Relaxed structures from a DFT study of the aqueous cleavage of the In-O bond of In(OH)2(H2O)-OZn(OH)(H2O)2 (a cluster model of an oxide of In, Ga, Zn or Sn, such as IGZO or ITO) by H2O2 (keeping its O-O bond); 3 further explicit waters

They can include metastable forms and fragments. Learned potentials proposed many of the starting structures.

The reactants' complex (17 H, 1 In, 12 O and 1 Zn atoms, singlet), relaxed in B3LYP-D4 in a continuum of water:
31
pbc="F F F"
O -0.502 1.328 -0.651
Zn 1.213 0.203 -0.904
O 2.294 0.613 0.759
O 1.8 0.628 -2.674
O 0.553 -1.641 -0.519
In -0.305 -2.03 1.376
O -0.122 -3.955 2.056
O 0.656 -0.542 2.479
O -2.289 -1.52 1.021
O -2.431 -0.491 -1.341
O -1.735 -1.451 -2.175
O -0.57 1.776 2.013
O -0.431 0.025 -3.946
O 1.756 3.167 1.493
H -0.642 1.525 0.311
H 1.801 0.158 1.507
H 2.229 1.581 0.974
H -0.171 -1.78 -1.169
H 2.534 0.064 -2.958
H 0.787 -4.107 2.358
H 0.907 -0.837 3.367
H -1.263 0.755 -0.925
H -2.872 -2.28 1.168
H -2.414 -0.95 -0.425
H -1.282 -0.854 -2.849
H -1.377 1.929 2.526
H 1.631 3.773 0.746
H 0.447 0.278 -3.514
H -0.865 0.864 -4.159
H -0.188 0.907 2.324
H 0.85 2.865 1.732

The products' complex (17 H, 1 In, 12 O and 1 Zn atoms, singlet), relaxed in B3LYP-D4 in a continuum of water:
31
pbc="F F F"
O 0.914 1.614 -0.656
Zn -0.359 1.765 0.927
O 0.971 2.064 2.427
O -1.793 2.786 0.167
O -1.229 0.101 1.637
In -1.327 -1.147 -1.75
O 0.383 -1.995 -0.889
O -2.055 -2.31 -3.285
O -2.708 -0.954 -0.207
O -0.863 0.82 -2.398
O -2.051 1.654 -2.237
O 2.44 -0.11 2.22
O 0.451 -1.999 1.783
O 2.558 -0.506 -0.539
H 1.597 0.895 -0.606
H 1.523 2.856 2.325
H 1.601 1.271 2.401
H -0.605 -0.651 1.814
H -1.533 3.705 0.009
H 0.566 -2.85 -1.307
H -1.561 -2.113 -4.096
H 0.303 1.353 -1.413
H -1.882 -0.276 0.956
H -3.432 -0.373 -0.487
H -1.933 2.08 -1.328
H 2.696 -0.162 1.273
H 1.802 -1.131 -0.742
H 0.118 -2.82 2.173
H 0.422 -2.119 0.79
H 1.774 -0.83 2.285
H 3.212 -0.618 -1.245

An intermediate (17 H, 1 In, 12 O and 1 Zn atoms, singlet), relaxed in B3LYP-D4 in a continuum of water:
31
pbc="F F F"
O 1.182 1.768 -1.012
Zn 0.522 1.326 0.887
O 1.893 1.347 2.213
O -1.27 2.262 1.018
O -0.243 -0.512 0.62
In -1.401 -0.681 -1.198
O 0.415 -1.841 -2.019
O -0.75 0.83 -2.499
O -2.535 -2.372 -1.465
O -2.817 0.754 -0.339
O -3.829 0.158 0.521
O 3.231 -0.751 1.297
O 2.658 -0.516 -1.317
O -2.171 -0.77 2.485
H 1.861 1.076 -1.206
H 4.17 -0.694 1.527
H 2.405 2.168 2.186
H 0.456 -1.184 0.658
H -1.294 3.165 0.668
H 0.465 -2.746 -1.672
H -1.465 1.47 -2.635
H 0.427 1.523 -1.646
H -3.41 -2.217 -1.078
H -1.964 1.71 0.484
H -3.298 -0.192 1.284
H 2.802 0.069 1.694
H -1.392 -0.745 1.87
H 3.449 -0.642 -1.862
H 1.275 -1.403 -1.764
H 2.944 -0.651 -0.37
H -2.317 -1.709 2.672

An intermediate (17 H, 1 In, 12 O and 1 Zn atoms, singlet), relaxed in B3LYP-D4 in a continuum of water:
31
pbc="F F F"
O 0.67 2.04 -0.795
Zn -0.196 1.557 1.001
O 1.291 1.556 2.346
O -1.873 2.506 0.933
O -0.703 -0.373 0.805
In -1.301 -0.831 -1.212
O 0.576 -1.744 -1.57
O -2.693 -2.3 -1.545
O -1.126 0.912 -2.344
O -3.178 0.497 -0.007
O -3.343 -0.222 1.238
O 2.936 -0.229 1.398
O 1.279 -2.396 0.934
O 2.475 0.096 -1.3
H 1.431 1.43 -0.985
H 1.746 2.405 2.465
H 1.99 0.889 2.028
H -0.022 -1.02 1.082
H -2.219 2.731 1.809
H 0.576 -2.34 -2.333
H -3.573 -1.95 -1.336
H -0.023 1.753 -1.472
H -1.976 1.377 -2.375
H -2.739 1.375 0.321
H -2.4 -0.471 1.42
H 2.434 -1.073 1.44
H 3.088 0.13 -2.049
H 1.057 -3.296 1.213
H 1.07 -2.336 -0.039
H 2.935 -0.041 0.429
H 1.813 -0.633 -1.499

An intermediate (17 H, 1 In, 12 O and 1 Zn atoms, singlet), relaxed in B3LYP-D4 in a continuum of water:
31
pbc="F F F"
O 2.939 1.914 0.485
Zn 1.797 0.771 -0.505
O 2.076 -1.164 0.06
O 1.585 0.574 -2.482
O -0.222 0.857 -0.023
In -1.532 -1.041 -0.815
O -0.599 -0.664 -2.647
O -3.13 0.224 -0.41
O -2.254 -3.014 -1.061
O -0.468 -3.313 0.853
O -0.283 -1.871 0.759
O -2.014 2.581 -0.88
O -0.235 0.27 2.514
O 2.311 1.161 2.964
H 2.751 2.849 0.319
H 2.688 -1.263 0.806
H -0.758 1.654 -0.319
H 1.518 1.409 -2.97
H 0.687 0.061 -2.626
H -0.555 -1.471 -3.183
H -3.937 -0.107 -0.832
H -1.194 -3.458 0.177
H -3.179 -3.072 -0.776
H -2.612 1.79 -0.74
H 1.176 -1.546 0.369
H -2.31 3.249 -0.243
H 2.589 1.478 2.053
H 0.703 0.495 2.742
H -0.298 0.793 0.985
H 2.983 0.515 3.225
H -0.223 -0.661 2.2
